Relaxed surfaces of IrFe2As3Li3 (Pmmn)

Miller indices refer to the conventional cell with roughly a = 11.3 Å, b = 3.8 Å, c = 6.4 Å. A slab's termination, or an adsorbate's site, needn't be the most stable one. Unless it was free, the lattice is the bulk crystal's, which may come from another functional.

A (001) slab (12 As, 8 Fe, 4 Ir and 12 Li atoms), relaxed in r2SCAN:
36
Lattice="3.8651 0 0 0 11.4022 0 0 0 25.0802" pbc="T T F"
Li 0.966 0.902 7.243
Li 0.966 4.8 7.243
Li 0.966 8.552 7.301
As 2.899 2.85 7.728
As 2.899 6.629 7.77
As 2.899 10.474 7.77
Fe 2.899 0.969 9.289
Ir 0.966 2.851 9.288
Fe 2.899 4.732 9.289
Fe 0.966 6.665 9.402
Ir 2.899 8.552 9.393
Fe 0.966 10.438 9.402
As 0.966 0.925 10.897
As 0.966 4.776 10.897
As 0.966 8.552 10.934
Li 2.899 2.85 11.448
Li 2.899 6.634 11.53
Li 2.899 10.469 11.53
Li 0.966 0.933 13.55
Li 0.966 4.768 13.55
Li 0.966 8.552 13.633
As 2.899 2.851 14.146
As 2.899 6.626 14.183
As 2.899 10.477 14.183
Fe 2.899 0.964 15.678
Ir 0.966 2.851 15.687
Fe 2.899 4.737 15.678
Fe 0.966 6.67 15.791
Ir 2.899 8.552 15.792
Fe 0.966 10.434 15.791
As 0.966 0.928 17.31
As 0.966 4.773 17.31
As 0.966 8.551 17.352
Li 2.899 2.851 17.78
Li 2.899 6.603 17.837
Li 2.899 10.501 17.837
